Relaxed structures from a DFT study of Al on Mo's site in free-standing monolayer 2H-MoTe2

They can include metastable forms and reference structures, such as a clean host or a free molecule. Learned potentials proposed many of the starting structures, and made any amorphous part.

A slab (AlMo35Te72, charge -2, net moment 3 μB), relaxed in r2SCAN+rVV10:
108
Lattice="21.2375 0 0 -10.6187 18.3922 0 0 0 20" pbc="T T F"
Te -1.768 5.202 8.126
Te -6.996 14.257 8.127
Te 6.991 14.251 8.143
Te 5.221 17.318 8.144
Te 3.546 2.045 8.21
Te 7.088 2.035 8.22
Te 10.626 2.043 8.207
Te 14.173 2.029 8.212
Te 0.003 2.134 8.244
Te 5.308 5.118 8.22
Te 8.856 5.111 8.208
Te 12.403 5.106 8.217
Te 15.95 5.108 8.213
Te 1.782 5.16 8.184
Te -3.537 8.191 8.207
Te 0.009 8.193 8.219
Te 3.543 8.191 8.194
Te 7.084 8.178 8.207
Te 10.625 8.185 8.217
Te 14.165 8.176 8.203
Te -5.292 11.231 8.207
Te -1.763 11.242 8.196
Te 1.76 11.24 8.199
Te 5.293 11.224 8.209
Te 8.846 11.257 8.212
Te 12.4 11.256 8.213
Te -3.517 14.301 8.22
Te -0.003 14.293 8.198
Te 3.506 14.284 8.213
Te -8.768 17.325 8.245
Te -5.258 17.353 8.185
Te -1.752 17.361 8.194
Te 1.75 17.361 8.209
Te 17.75 2.009 8.274
Te 10.617 14.364 8.275
Te 8.752 17.312 8.25
Al 0.031 0.016 9.993
Mo 3.683 0.007 10
Mo 5.315 3.066 10.001
Mo 8.865 3.068 10.001
Mo 12.399 3.051 10.001
Mo 15.923 3.071 10.001
Mo 1.849 3.183 9.999
Mo -1.779 3.311 9.999
Mo -0.01 6.143 10
Mo 7.091 6.14 10.001
Mo 10.625 6.132 10.001
Mo 14.177 6.14 10.001
Mo -3.51 6.156 10
Mo 3.529 6.18 10.001
Mo -5.307 9.195 10.001
Mo -1.769 9.218 10.001
Mo 1.788 9.215 10.001
Mo 5.305 9.187 10.001
Mo 8.843 9.209 10.002
Mo 12.408 9.204 10.001
Mo -3.519 12.247 10.001
Mo 3.517 12.242 10.002
Mo -7.041 12.271 10.001
Mo -0.004 12.257 10.001
Mo 7.043 12.259 10.002
Mo 10.623 12.251 10.002
Mo -8.639 15.193 10
Mo 8.645 15.204 10.004
Mo -5.302 15.31 10
Mo -1.742 15.33 10.001
Mo 1.744 15.314 10.002
Mo 5.271 15.303 10.003
Mo 6.874 18.275 10.004
Mo -3.5 18.355 10.001
Mo -0.008 18.39 10.001
Mo 3.522 18.359 10.002
Te 17.751 2.011 11.729
Te 0.002 2.127 11.748
Te 10.618 14.364 11.729
Te -8.775 17.326 11.749
Te 3.545 2.045 11.79
Te 7.087 2.035 11.781
Te 10.626 2.043 11.795
Te 14.173 2.029 11.791
Te 5.307 5.117 11.781
Te 8.855 5.11 11.794
Te 12.403 5.106 11.785
Te 15.95 5.109 11.789
Te 1.781 5.158 11.815
Te -3.536 8.19 11.794
Te 0.009 8.192 11.781
Te 3.542 8.19 11.808
Te 7.084 8.177 11.795
Te 10.625 8.185 11.786
Te 14.165 8.176 11.799
Te -5.292 11.231 11.795
Te -1.763 11.241 11.806
Te 1.759 11.239 11.804
Te 5.293 11.223 11.794
Te 8.846 11.256 11.792
Te 12.401 11.256 11.79
Te -3.518 14.301 11.782
Te -0.004 14.293 11.804
Te 3.506 14.283 11.791
Te 8.751 17.311 11.757
Te -5.259 17.353 11.816
Te -1.753 17.361 11.808
Te 1.749 17.361 11.794
Te -1.767 5.201 11.873
Te 6.99 14.25 11.862
Te -6.997 14.258 11.874
Te 5.219 17.318 11.862

A slab (AlMo35Te72, charge -2, net moment 1 μB), relaxed in HSE06:
108
Lattice="21.0747 0 0 -10.5374 18.2512 0 0 0 20" pbc="T T F"
Te -6.945 14.144 8.142
Te 6.945 14.144 8.142
Te 3.506 2.023 8.24
Te 7.026 2.015 8.223
Te 10.537 2.026 8.213
Te 14.05 2.015 8.223
Te 17.569 2.023 8.24
Te -1.761 5.141 8.165
Te 1.762 5.141 8.165
Te 5.258 5.08 8.225
Te 8.778 5.068 8.218
Te 12.297 5.068 8.219
Te 15.817 5.079 8.225
Te -3.512 8.133 8.205
Te 0 8.132 8.227
Te 3.512 8.133 8.205
Te 7.024 8.114 8.21
Te 10.537 8.12 8.224
Te 14.051 8.114 8.21
Te -5.251 11.142 8.214
Te 5.251 11.142 8.214
Te -1.747 11.157 8.203
Te 1.748 11.157 8.203
Te 8.772 11.165 8.218
Te 12.303 11.165 8.218
Te -3.487 14.184 8.222
Te 0 14.185 8.206
Te 3.487 14.184 8.222
Te -5.2 17.204 8.176
Te -1.736 17.227 8.205
Te 1.736 17.227 8.205
Te 5.2 17.204 8.175
Te 0 2.113 8.253
Te 10.537 14.243 8.279
Te -8.689 17.181 8.255
Te 8.69 17.182 8.256
Al 0.001 0.021 9.999
Mo 5.28 3.05 10
Mo 8.786 3.036 10
Mo 12.289 3.036 10
Mo 15.795 3.05 10
Mo -1.807 3.219 10
Mo 1.807 3.218 10
Mo -3.493 6.131 10
Mo 0 6.098 10
Mo 3.493 6.131 10
Mo 7.025 6.096 10
Mo 10.537 6.083 10
Mo 14.05 6.096 10
Mo -5.267 9.121 10
Mo 5.267 9.121 10
Mo 8.767 9.134 10
Mo 12.308 9.134 10
Mo -1.766 9.151 10
Mo 1.766 9.151 10
Mo 10.538 12.149 10
Mo -6.988 12.171 10
Mo -3.49 12.153 10
Mo 0 12.164 10
Mo 3.49 12.153 10
Mo 6.988 12.171 10
Mo -8.584 15.085 10
Mo 8.584 15.085 10
Mo -5.252 15.183 10
Mo -1.732 15.206 10
Mo 1.732 15.206 10
Mo 5.253 15.183 10
Mo -6.854 18.211 10
Mo -3.477 18.214 10
Mo 0 18.246 10
Mo 3.477 18.214 10
Mo 6.854 18.21 10
Te 0 2.111 11.745
Te 10.538 14.243 11.721
Te -8.69 17.181 11.744
Te 8.69 17.181 11.745
Te 3.506 2.023 11.76
Te 7.026 2.016 11.777
Te 10.537 2.026 11.787
Te 14.049 2.015 11.778
Te 17.57 2.023 11.76
Te -1.761 5.141 11.835
Te 1.761 5.141 11.834
Te 5.258 5.08 11.775
Te 8.778 5.068 11.782
Te 12.297 5.068 11.782
Te 15.817 5.08 11.776
Te -3.512 8.133 11.795
Te 0 8.132 11.773
Te 3.512 8.133 11.795
Te 7.024 8.114 11.79
Te 10.537 8.12 11.776
Te 14.051 8.114 11.79
Te -5.251 11.142 11.785
Te 5.251 11.142 11.785
Te -1.747 11.157 11.797
Te 1.748 11.157 11.797
Te 8.772 11.165 11.782
Te 12.303 11.165 11.782
Te -3.487 14.184 11.778
Te 0 14.185 11.794
Te 3.487 14.184 11.778
Te -5.2 17.204 11.825
Te -1.736 17.227 11.795
Te 1.736 17.227 11.795
Te 5.2 17.204 11.825
Te -6.945 14.144 11.858
Te 6.945 14.144 11.858

A slab (AlMo35Te72, charge -2, net moment 1 μB), relaxed in HSE06:
108
Lattice="21.0747 0 0 -10.5374 18.2512 0 0 0 20" pbc="T T F"
Te 6.931 14.116 8.046
Te 8.622 17.145 8.046
Te 5.153 17.196 8.046
Te 5.241 11.121 8.149
Te 3.463 14.167 8.136
Te 1.714 17.229 8.148
Te 7.008 2.022 8.222
Te 10.525 2.029 8.174
Te 14.05 2.025 8.157
Te 17.606 2.064 8.19
Te -1.743 5.138 8.157
Te 1.758 5.07 8.226
Te 5.255 5.058 8.222
Te 8.775 5.066 8.185
Te 12.299 5.071 8.174
Te 15.825 5.088 8.174
Te -3.505 8.131 8.174
Te 0.007 8.112 8.205
Te 3.505 8.105 8.179
Te 7.02 8.101 8.175
Te 10.541 8.116 8.174
Te 14.056 8.116 8.165
Te 1.736 11.141 8.16
Te -5.248 11.15 8.174
Te -1.755 11.154 8.169
Te 8.779 11.155 8.158
Te 12.319 11.161 8.173
Te -6.959 14.173 8.156
Te -3.509 14.201 8.205
Te -0.021 14.185 8.16
Te 10.591 14.215 8.19
Te -5.269 17.239 8.226
Te -1.765 17.234 8.179
Te 3.491 2.016 8.281
Te -0.035 2.043 8.353
Te -8.786 17.199 8.353
Mo 8.637 15.113 9.83
Mo 6.87 18.175 9.83
Mo 12.293 3.032 9.948
Mo 15.795 3.052 9.938
Mo 8.773 9.13 9.948
Mo 3.492 12.151 9.935
Mo 6.981 12.162 9.92
Mo 10.541 12.153 9.938
Mo 1.732 15.2 9.935
Mo 5.237 15.191 9.886
Mo 3.486 18.216 9.92
Mo 5.274 3.045 10.024
Mo 8.79 3.044 9.977
Mo -1.796 3.256 10.031
Mo -3.496 6.126 9.969
Mo -0.007 6.103 10.007
Mo 3.509 6.124 9.997
Mo 7.031 6.09 9.977
Mo 10.54 6.085 9.958
Mo 14.059 6.094 9.954
Mo -5.266 9.127 9.959
Mo -1.758 9.149 9.97
Mo 1.768 9.143 9.971
Mo 5.262 9.121 9.958
Mo 12.308 9.128 9.954
Mo -6.98 12.161 9.969
Mo -3.493 12.155 9.97
Mo -0.004 12.165 9.957
Mo -8.616 15.067 10.031
Mo -5.256 15.194 10.007
Mo -1.735 15.211 9.971
Mo -3.48 18.228 9.997
Mo -0.007 18.247 9.958
Mo 3.627 -0.001 10.077
Mo 1.813 3.143 10.077
Al 0.484 0.279 10.294
Te 8.875 17.291 11.443
Te 10.554 2.024 11.747
Te 14.058 2.003 11.714
Te 17.559 1.957 11.674
Te 12.304 5.064 11.732
Te 15.812 5.063 11.733
Te 7.03 8.128 11.747
Te 10.538 8.123 11.732
Te 14.051 8.112 11.744
Te 1.757 11.169 11.748
Te 5.258 11.161 11.727
Te 8.764 11.174 11.714
Te 12.291 11.162 11.734
Te 0.014 14.189 11.748
Te 3.508 14.193 11.699
Te 6.981 14.199 11.711
Te 10.474 14.228 11.674
Te 1.758 17.224 11.727
Te 5.25 17.198 11.711
Te 3.536 2.042 11.838
Te 7.052 2.023 11.778
Te 5.279 5.096 11.778
Te 8.794 5.077 11.755
Te -1.787 5.19 11.848
Te 1.775 5.154 11.829
Te -3.518 8.14 11.756
Te 3.52 8.147 11.772
Te 0.005 8.151 11.76
Te -5.247 11.135 11.756
Te -1.744 11.161 11.761
Te -6.936 14.108 11.848
Te -3.476 14.18 11.76
Te -5.186 17.212 11.828
Te -1.722 17.227 11.772
Te -0.027 2.276 11.954
Te -8.58 17.09 11.954

A slab (AlMo35Te72, charge -2, net moment 3 μB), relaxed in HSE06:
108
Lattice="21.0747 0 0 -10.5374 18.2512 0 0 0 20" pbc="T T F"
Te -1.763 5.169 8.131
Te -6.93 14.138 8.128
Te 6.933 14.143 8.145
Te 5.171 17.187 8.147
Te 3.509 2.027 8.227
Te 7.03 2.014 8.227
Te 10.538 2.028 8.213
Te 14.054 2.015 8.218
Te 1.759 5.128 8.185
Te 5.26 5.076 8.228
Te 8.78 5.071 8.215
Te 12.3 5.069 8.224
Te 15.819 5.076 8.22
Te -3.513 8.131 8.214
Te 0.005 8.133 8.226
Te 3.513 8.128 8.201
Te 7.025 8.114 8.211
Te 10.537 8.124 8.225
Te 14.051 8.115 8.207
Te -5.248 11.141 8.214
Te 5.251 11.138 8.216
Te -1.747 11.155 8.2
Te 1.746 11.154 8.205
Te 8.774 11.171 8.217
Te 12.306 11.169 8.22
Te -3.483 14.185 8.225
Te -0.001 14.181 8.205
Te 3.478 14.175 8.217
Te -5.204 17.208 8.185
Te -1.735 17.225 8.199
Te 1.732 17.227 8.215
Te 17.6 2.003 8.283
Te -0.015 2.124 8.254
Te 10.536 14.255 8.287
Te -8.692 17.18 8.253
Te 8.672 17.186 8.257
Al 0.049 0.011 9.998
Mo 5.275 3.041 10
Mo 8.79 3.044 10
Mo 12.295 3.028 10.001
Mo 15.786 3.056 10.001
Mo 1.815 3.179 10
Mo -1.776 3.298 10
Mo -3.49 6.114 10
Mo -0.018 6.101 10
Mo 3.493 6.132 10
Mo 7.03 6.095 10.001
Mo 10.535 6.086 10.001
Mo 14.06 6.099 10.001
Mo 1.772 9.145 10.001
Mo 5.263 9.115 10.001
Mo 8.766 9.139 10.001
Mo 12.311 9.133 10.001
Mo 15.803 9.122 10
Mo -1.758 9.151 10
Mo -3.486 12.149 10
Mo 10.54 12.15 10.001
Mo -6.982 12.172 10
Mo -0.004 12.161 10.001
Mo 3.489 12.151 10.001
Mo 6.987 12.168 10.001
Mo -8.552 15.059 10
Mo 8.568 15.088 10.001
Mo -5.25 15.183 10
Mo -1.724 15.209 10
Mo 1.731 15.195 10.001
Mo 5.224 15.187 10.001
Mo 6.808 18.139 10.001
Mo -6.864 18.232 10
Mo -3.467 18.209 10
Mo -0.01 18.249 10.001
Mo 3.487 18.22 10.001
Te 17.6 2.003 11.718
Te -0.016 2.123 11.744
Te 10.536 14.255 11.714
Te -8.694 17.181 11.745
Te 8.672 17.186 11.746
Te 3.508 2.027 11.773
Te 7.029 2.014 11.774
Te 10.538 2.028 11.788
Te 14.054 2.016 11.784
Te 1.759 5.127 11.815
Te 5.259 5.076 11.773
Te 8.78 5.071 11.786
Te 12.3 5.069 11.777
Te 15.819 5.076 11.781
Te -3.513 8.131 11.787
Te 0.005 8.133 11.775
Te 3.513 8.128 11.8
Te 7.025 8.114 11.79
Te 10.537 8.124 11.776
Te 14.051 8.115 11.794
Te -5.248 11.141 11.787
Te 5.251 11.137 11.785
Te -1.748 11.155 11.801
Te 1.746 11.153 11.796
Te 8.774 11.171 11.784
Te 12.306 11.169 11.781
Te -3.483 14.185 11.775
Te -0.001 14.181 11.797
Te 3.478 14.174 11.785
Te -5.205 17.208 11.815
Te -1.735 17.225 11.802
Te 1.732 17.227 11.787
Te -1.763 5.169 11.869
Te -6.931 14.139 11.872
Te 6.933 14.143 11.857
Te 5.171 17.187 11.855

A slab (AlMo35Te72, charge -2, net moment 1 μB), relaxed in HSE06:
108
Lattice="21.0747 0 0 -10.5374 18.2512 0 0 0 20" pbc="T T F"
Te 1.762 5.164 8.144
Te -5.185 17.196 8.144
Te 7.02 2.016 8.218
Te 10.536 2.027 8.209
Te 14.047 2.014 8.224
Te 17.57 2.025 8.24
Te -1.761 5.146 8.174
Te 5.255 5.073 8.218
Te 8.775 5.067 8.224
Te 12.297 5.069 8.218
Te 15.817 5.077 8.222
Te -3.514 8.135 8.205
Te -0.003 8.139 8.222
Te 3.513 8.133 8.214
Te 7.023 8.112 8.209
Te 10.537 8.117 8.218
Te 14.052 8.114 8.213
Te -5.25 11.142 8.205
Te 5.249 11.144 8.205
Te -1.748 11.16 8.206
Te 1.748 11.16 8.202
Te 8.767 11.159 8.224
Te 12.305 11.161 8.222
Te -6.963 14.155 8.175
Te -3.491 14.181 8.222
Te 0 14.187 8.202
Te 3.494 14.186 8.227
Te 6.965 14.155 8.165
Te 10.538 14.205 8.24
Te -1.738 17.229 8.214
Te 1.737 17.227 8.205
Te 5.203 17.207 8.165
Te 3.473 2.006 8.278
Te 0.004 2.135 8.255
Te -8.687 17.189 8.255
Te 8.706 17.195 8.254
Mo 10.541 0.002 10
Mo 8.782 3.027 10
Mo 12.283 3.036 10
Mo 15.794 3.049 10
Mo 5.285 3.052 10
Mo -1.805 3.211 10
Mo 1.767 3.272 10
Mo -3.497 6.133 10
Mo 0.015 6.111 10
Mo 3.493 6.115 10
Mo 7.012 6.093 10
Mo 10.539 6.085 10
Mo 14.053 6.092 10
Mo -5.264 9.129 10
Mo -1.766 9.149 10
Mo 5.271 9.13 10
Mo 8.771 9.121 10
Mo 12.302 9.126 10
Mo 1.757 9.153 10
Mo -3.498 12.149 10
Mo 3.495 12.147 9.999
Mo -6.975 12.158 10
Mo 0.003 12.17 10
Mo 6.974 12.161 9.999
Mo 10.536 12.155 10
Mo -8.66 15.084 10
Mo 8.652 15.077 10
Mo -5.239 15.21 10
Mo -1.733 15.198 10
Mo 1.729 15.206 10
Mo 5.255 15.203 9.999
Mo -6.821 18.147 10
Mo -3.497 18.22 10
Mo 3.481 18.212 10
Mo 6.845 18.207 10
Al 10.516 18.24 10
Te 3.473 2.006 11.722
Te 0.004 2.135 11.745
Te -8.688 17.189 11.745
Te 8.706 17.195 11.747
Te 7.02 2.016 11.782
Te 10.536 2.027 11.79
Te 14.047 2.014 11.775
Te 17.57 2.025 11.76
Te -1.761 5.146 11.825
Te 5.255 5.073 11.782
Te 8.775 5.067 11.776
Te 12.297 5.069 11.781
Te 15.817 5.077 11.777
Te -3.514 8.135 11.795
Te -0.003 8.139 11.778
Te 3.513 8.134 11.785
Te 7.023 8.112 11.79
Te 10.537 8.117 11.781
Te 14.052 8.114 11.786
Te -5.25 11.142 11.795
Te 5.249 11.144 11.794
Te -1.748 11.16 11.793
Te 1.748 11.16 11.797
Te 8.767 11.159 11.775
Te 12.305 11.161 11.777
Te -6.963 14.155 11.825
Te -3.491 14.181 11.778
Te 0.001 14.187 11.797
Te 3.494 14.186 11.772
Te 6.965 14.155 11.834
Te 10.538 14.205 11.76
Te -1.738 17.229 11.786
Te 1.737 17.227 11.794
Te 5.203 17.207 11.835
Te 1.761 5.164 11.856
Te -5.185 17.196 11.856

A slab (AlMo35Te72, charge +2, net moment 3 μB), relaxed in HSE06:
108
Lattice="21.0747 0 0 -10.5374 18.2512 0 0 0 20" pbc="T T F"
Te 1.745 5.115 8.131
Te -6.953 14.125 8.105
Te 6.966 14.137 8.107
Te 10.54 14.18 8.137
Te -8.558 17.149 8.089
Te -5.168 17.206 8.089
Te 5.181 17.222 8.114
Te 8.596 17.171 8.082
Te 3.492 2.041 8.205
Te 7.02 2.035 8.2
Te 10.535 2.036 8.164
Te 14.032 2.036 8.187
Te 17.549 2.061 8.193
Te -1.754 5.118 8.162
Te 5.255 5.085 8.192
Te 8.778 5.076 8.195
Te 12.292 5.077 8.187
Te 15.811 5.092 8.203
Te -3.519 8.117 8.19
Te -0.007 8.096 8.235
Te 3.514 8.096 8.217
Te 7.028 8.106 8.172
Te 10.539 8.111 8.175
Te 14.047 8.109 8.176
Te -5.252 11.126 8.171
Te -1.747 11.141 8.183
Te 1.749 11.138 8.178
Te 5.254 11.128 8.172
Te 8.77 11.137 8.171
Te 12.308 11.14 8.166
Te -3.491 14.176 8.186
Te 0.003 14.178 8.169
Te 3.496 14.179 8.189
Te -1.736 17.235 8.18
Te 1.733 17.235 8.172
Te 0.01 2.027 8.513
Al 10.552 17.831 9.763
Mo 17.387 0.002 9.932
Mo 10.543 12.161 9.939
Mo -8.673 15.078 9.905
Mo 8.691 15.1 9.906
Mo -5.276 15.228 9.945
Mo 5.285 15.219 9.945
Mo -6.793 18.231 9.938
Mo 10.538 0.022 9.968
Mo 8.793 3.03 9.973
Mo 12.271 3.042 9.972
Mo 5.255 3.074 9.985
Mo 15.784 3.056 9.98
Mo 19.186 3.238 10.041
Mo 1.886 3.287 10.044
Mo 0.02 6.024 10.019
Mo 3.472 6.034 10.002
Mo -3.485 6.107 9.997
Mo 7.002 6.094 9.982
Mo 10.538 6.096 9.974
Mo 14.046 6.099 9.98
Mo -1.78 9.131 9.99
Mo 1.76 9.134 9.991
Mo 5.295 9.117 9.979
Mo 8.777 9.113 9.967
Mo 12.297 9.127 9.966
Mo 15.794 9.119 9.978
Mo -3.509 12.145 9.969
Mo 3.506 12.139 9.969
Mo -6.998 12.16 9.957
Mo 0.005 12.162 9.976
Mo 7.002 12.166 9.955
Mo -1.735 15.202 9.965
Mo 1.735 15.209 9.965
Mo -3.525 18.222 9.963
Mo 3.492 18.231 9.963
Te -8.673 17.231 11.629
Te 8.714 17.247 11.64
Te 7.03 2.02 11.746
Te -0.002 2.242 11.722
Te 8.783 11.16 11.737
Te 12.295 11.161 11.743
Te -3.509 14.189 11.734
Te 3.515 14.192 11.731
Te 10.54 14.212 11.692
Te 3.53 1.992 11.771
Te 10.536 2.031 11.778
Te 14.024 2.022 11.756
Te 17.51 2.008 11.773
Te 5.272 5.079 11.786
Te 8.785 5.073 11.758
Te 12.287 5.074 11.764
Te 15.796 5.085 11.767
Te -3.532 8.135 11.787
Te -0.007 8.124 11.765
Te 3.527 8.117 11.764
Te 7.04 8.117 11.78
Te 10.54 8.12 11.763
Te 14.036 8.119 11.774
Te -5.267 11.146 11.765
Te 5.27 11.15 11.764
Te -1.754 11.161 11.774
Te 1.756 11.159 11.78
Te -6.991 14.168 11.769
Te 0.003 14.189 11.769
Te 7.004 14.178 11.765
Te -5.194 17.2 11.807
Te -1.742 17.234 11.752
Te 1.74 17.234 11.76
Te 5.214 17.216 11.779
Te -1.78 5.159 11.881
Te 1.77 5.158 11.918

A slab (AlMo35Te72, charge +1, net moment 2 μB), relaxed in HSE06:
108
Lattice="21.0747 0 0 -10.5374 18.2512 0 0 0 20" pbc="T T F"
Te 1.763 5.145 8.138
Te -5.2 17.206 8.139
Te 3.48 2.009 8.236
Te 7.019 2.02 8.214
Te 10.535 2.032 8.199
Te 14.039 2.025 8.217
Te 17.556 2.034 8.218
Te -1.773 5.139 8.167
Te 5.259 5.068 8.213
Te 8.776 5.067 8.221
Te 12.291 5.07 8.211
Te 15.805 5.081 8.216
Te -3.521 8.13 8.201
Te -0.003 8.124 8.226
Te 3.518 8.119 8.221
Te 7.027 8.107 8.199
Te 10.537 8.109 8.211
Te 14.046 8.109 8.206
Te -5.257 11.136 8.201
Te 5.262 11.143 8.206
Te 8.773 11.144 8.217
Te 12.303 11.146 8.215
Te -1.75 11.157 8.208
Te 1.754 11.158 8.201
Te -6.973 14.146 8.167
Te -3.503 14.186 8.227
Te 0.003 14.191 8.201
Te 3.51 14.194 8.23
Te 6.99 14.16 8.168
Te 10.54 14.186 8.217
Te -1.746 17.238 8.22
Te 1.744 17.236 8.207
Te 5.222 17.224 8.169
Te 8.713 17.197 8.245
Te 0.001 2.163 8.253
Te -8.663 17.169 8.251
Al 0.015 0.007 9.991
Mo 10.542 0.019 10
Mo 5.269 3.043 10.001
Mo 8.778 3.02 10
Mo 12.276 3.041 10
Mo 15.794 3.051 10
Mo -1.84 3.203 9.999
Mo 1.814 3.254 10
Mo -3.504 6.118 10
Mo 0.016 6.066 10
Mo 3.483 6.068 10
Mo 7.004 6.091 10
Mo 10.538 6.084 10
Mo 14.047 6.089 10
Mo -1.772 9.135 10
Mo 1.759 9.144 10
Mo 5.288 9.12 10
Mo 8.772 9.11 10
Mo 12.297 9.119 10
Mo 15.8 9.122 10
Mo -3.512 12.148 10
Mo 3.507 12.149 10
Mo -6.99 12.157 10
Mo 0.006 12.171 10
Mo 7.001 12.167 10
Mo 10.539 12.152 10
Mo -8.683 15.057 9.999
Mo 8.702 15.085 9.999
Mo -5.276 15.232 10
Mo -1.738 15.203 10
Mo 1.738 15.213 10
Mo 5.29 15.221 9.999
Mo -6.814 18.195 10.001
Mo -3.539 18.232 10.001
Mo 3.501 18.231 10
Mo 6.879 18.245 10
Te 0.001 2.159 11.741
Te -8.668 17.171 11.743
Te 3.48 2.009 11.765
Te 7.019 2.02 11.786
Te 10.535 2.032 11.801
Te 14.039 2.025 11.783
Te 17.556 2.034 11.782
Te -1.772 5.139 11.832
Te 5.258 5.068 11.787
Te 8.776 5.067 11.779
Te 12.291 5.07 11.789
Te 15.805 5.081 11.785
Te -3.521 8.13 11.799
Te -0.003 8.124 11.773
Te 3.518 8.119 11.78
Te 7.027 8.107 11.801
Te 10.537 8.109 11.789
Te 14.046 8.109 11.794
Te -5.257 11.137 11.799
Te 5.262 11.143 11.794
Te 8.773 11.145 11.782
Te 12.303 11.146 11.784
Te -1.75 11.157 11.792
Te 1.755 11.158 11.799
Te -6.974 14.147 11.832
Te -3.503 14.186 11.773
Te 0.003 14.191 11.799
Te 3.511 14.194 11.77
Te 6.99 14.161 11.83
Te 10.539 14.187 11.781
Te -1.746 17.238 11.78
Te 1.745 17.236 11.793
Te 5.223 17.224 11.83
Te 8.715 17.198 11.751
Te 1.763 5.145 11.862
Te -5.2 17.205 11.862

A slab (AlMo35Te72, charge +1, net moment 4 μB), relaxed in HSE06:
108
Lattice="21.0747 0 0 -10.5374 18.2512 0 0 0 20" pbc="T T F"
Te -6.961 14.137 8.126
Te 6.958 14.137 8.126
Te -8.589 17.164 8.115
Te -5.175 17.219 8.131
Te 5.172 17.218 8.131
Te 8.585 17.164 8.113
Te 7.039 2.034 8.2
Te 10.536 2.036 8.19
Te 14.034 2.034 8.2
Te 3.523 2.056 8.212
Te 17.55 2.055 8.213
Te -1.754 5.113 8.17
Te 1.752 5.113 8.17
Te 5.262 5.09 8.219
Te 8.779 5.078 8.202
Te 12.293 5.078 8.202
Te 15.81 5.09 8.218
Te -3.516 8.116 8.208
Te -0.001 8.1 8.248
Te 3.513 8.116 8.208
Te 7.025 8.112 8.19
Te 10.536 8.114 8.198
Te 14.047 8.112 8.19
Te -5.254 11.133 8.192
Te -1.75 11.145 8.194
Te 1.747 11.145 8.194
Te 5.252 11.133 8.192
Te 8.769 11.145 8.184
Te 12.303 11.145 8.184
Te -3.495 14.183 8.201
Te -0.001 14.182 8.191
Te 3.492 14.182 8.2
Te 10.536 14.188 8.166
Te -1.734 17.235 8.187
Te 1.731 17.235 8.187
Te -0.001 2.006 8.497
Al 10.534 17.844 9.81
Mo -8.678 15.097 9.93
Mo 8.674 15.098 9.93
Mo 10.536 0.01 9.984
Mo 8.791 3.043 9.986
Mo 12.282 3.043 9.986
Mo 5.291 3.053 9.994
Mo 15.782 3.054 9.993
Mo 1.871 3.226 10.045
Mo 19.202 3.226 10.044
Mo -0.001 6.035 10.025
Mo -3.484 6.1 10.008
Mo 3.482 6.101 10.008
Mo 7.027 6.102 9.993
Mo 10.536 6.09 9.987
Mo 14.046 6.102 9.993
Mo -1.775 9.138 10.001
Mo 1.773 9.138 10.001
Mo 5.278 9.118 9.992
Mo 8.772 9.129 9.982
Mo 12.3 9.129 9.982
Mo 15.794 9.118 9.991
Mo -7.005 12.168 9.972
Mo -3.504 12.151 9.984
Mo -0.001 12.161 9.99
Mo 3.501 12.151 9.984
Mo 7.003 12.167 9.972
Mo 10.535 12.162 9.959
Mo -5.276 15.216 9.964
Mo -1.741 15.211 9.981
Mo 1.739 15.211 9.981
Mo 5.273 15.216 9.964
Mo -6.839 18.245 9.951
Mo -3.489 18.233 9.979
Mo 3.487 18.233 9.979
Mo 6.836 18.243 9.951
Te -0.001 2.199 11.73
Te 10.536 14.217 11.709
Te -8.691 17.235 11.665
Te 8.687 17.235 11.668
Te 3.556 2.011 11.779
Te 7.046 2.023 11.773
Te 10.536 2.032 11.782
Te 14.027 2.023 11.772
Te 17.516 2.01 11.778
Te 5.275 5.084 11.778
Te 8.784 5.075 11.776
Te 12.288 5.075 11.776
Te 15.797 5.084 11.778
Te -3.527 8.132 11.793
Te -0.001 8.123 11.771
Te 3.524 8.132 11.793
Te 7.034 8.12 11.788
Te 10.536 8.121 11.77
Te 14.038 8.12 11.787
Te -5.267 11.15 11.773
Te -1.756 11.161 11.789
Te 1.753 11.161 11.79
Te 5.264 11.15 11.773
Te 8.78 11.164 11.758
Te 12.292 11.164 11.758
Te -6.994 14.173 11.786
Te -3.511 14.194 11.751
Te -0.002 14.191 11.777
Te 3.508 14.194 11.752
Te 6.991 14.173 11.786
Te -5.205 17.215 11.798
Te -1.74 17.234 11.776
Te 1.737 17.234 11.776
Te 5.202 17.214 11.798
Te -1.774 5.148 11.887
Te 1.773 5.148 11.887
